Relaxed structures: In0.625Ga0.375As/In0.25Al0.75As0.875P0.125 on InP(001)

Each layer is strained to the substrate's lattice, and an alloy is one quasirandom cell.

A superlattice of the two layers (Al18As45Ga7In23P3), relaxed in r2SCAN:
96
Lattice="8.3226 0 0 0 8.3226 0 0 0 34.6631" pbc="T T T"
In 0.027 0.026 0.728
In 0.028 4.14 0.741
Ga 4.125 4.186 0.684
In 4.125 8.302 0.685
As 6.117 4.172 2.113
As 2.201 4.147 2.203
As 6.226 8.32 2.227
As 2.09 0.014 2.315
In 6.188 2.123 3.731
In 6.202 6.206 3.745
In 2.133 2.119 3.842
In 2.121 6.205 3.815
As 8.281 2.191 5.289
As 8.292 6.135 5.298
As 4.206 2.08 5.428
As 4.196 6.245 5.415
In 8.271 0.004 6.744
Ga 8.271 4.161 6.74
Ga 4.199 4.165 6.758
Ga 4.21 8.321 6.772
As 2.072 4.161 8.01
As 2.181 0.002 8.115
As 6.235 4.163 8.191
As 6.137 0.001 8.297
In 2.114 2.118 9.618
Ga 6.202 2.116 9.621
In 2.114 6.207 9.614
Ga 6.203 6.21 9.617
As 8.221 2.078 11.008
As 8.22 6.246 11.001
As 4.259 2.183 11.129
As 4.261 6.141 11.123
Ga 4.218 4.164 12.577
In 8.281 4.166 12.568
In 4.21 8.32 12.595
In 8.273 8.319 12.579
As 2.189 4.174 13.962
As 6.144 4.162 14.079
As 2.074 8.31 14.095
As 6.249 0 14.209
In 2.11 2.126 15.584
In 2.118 6.197 15.63
In 6.216 2.124 15.704
In 6.211 6.2 15.705
As 0.044 2.206 17.18
As 0.024 6.116 17.201
As 4.117 2.088 17.255
As 4.142 6.235 17.297
In 0.043 0.006 18.611
Al 4.134 0.018 18.593
Al 4.14 4.144 18.613
Al 0.034 4.153 18.66
As 6.22 4.068 19.944
As 6.131 0.096 19.985
As 2.118 4.169 20.042
As 2.21 8.314 20.105
Al 2.136 2.092 21.406
Al 6.184 2.085 21.403
Al 2.179 6.23 21.447
In 6.144 6.24 21.43
As 0.001 2.069 22.64
As 0.098 6.251 22.72
As 4.154 2.082 22.854
P 4.056 6.244 22.931
In 0.015 4.142 24.224
Al 4.139 4.195 24.189
Al 4.102 8.291 24.234
In 0.051 0.017 24.256
As 6.123 4.169 25.638
P 2.19 0 25.677
As 2.199 4.157 25.67
As 6.135 8.314 25.652
Al 2.137 2.039 26.947
Al 6.187 2.086 26.978
Al 6.198 6.235 26.994
Al 2.134 6.278 26.963
As 0.019 2.152 28.221
As 0.013 6.167 28.247
As 4.143 2.066 28.373
As 4.158 6.253 28.399
In 0.026 0.006 29.749
Al 4.151 0.012 29.748
Al 4.141 4.145 29.712
Al 0.032 4.151 29.666
As 6.254 4.069 30.992
As 2.081 4.165 31.09
As 6.136 0.086 31.156
As 2.204 8.309 31.235
Al 2.109 2.117 32.493
Al 6.215 2.127 32.499
Al 2.153 6.195 32.538
In 6.175 6.189 32.541
As 0.004 2.089 33.781
As 4.154 2.195 33.884
As 0.107 6.239 33.873
P 4.052 6.127 33.972
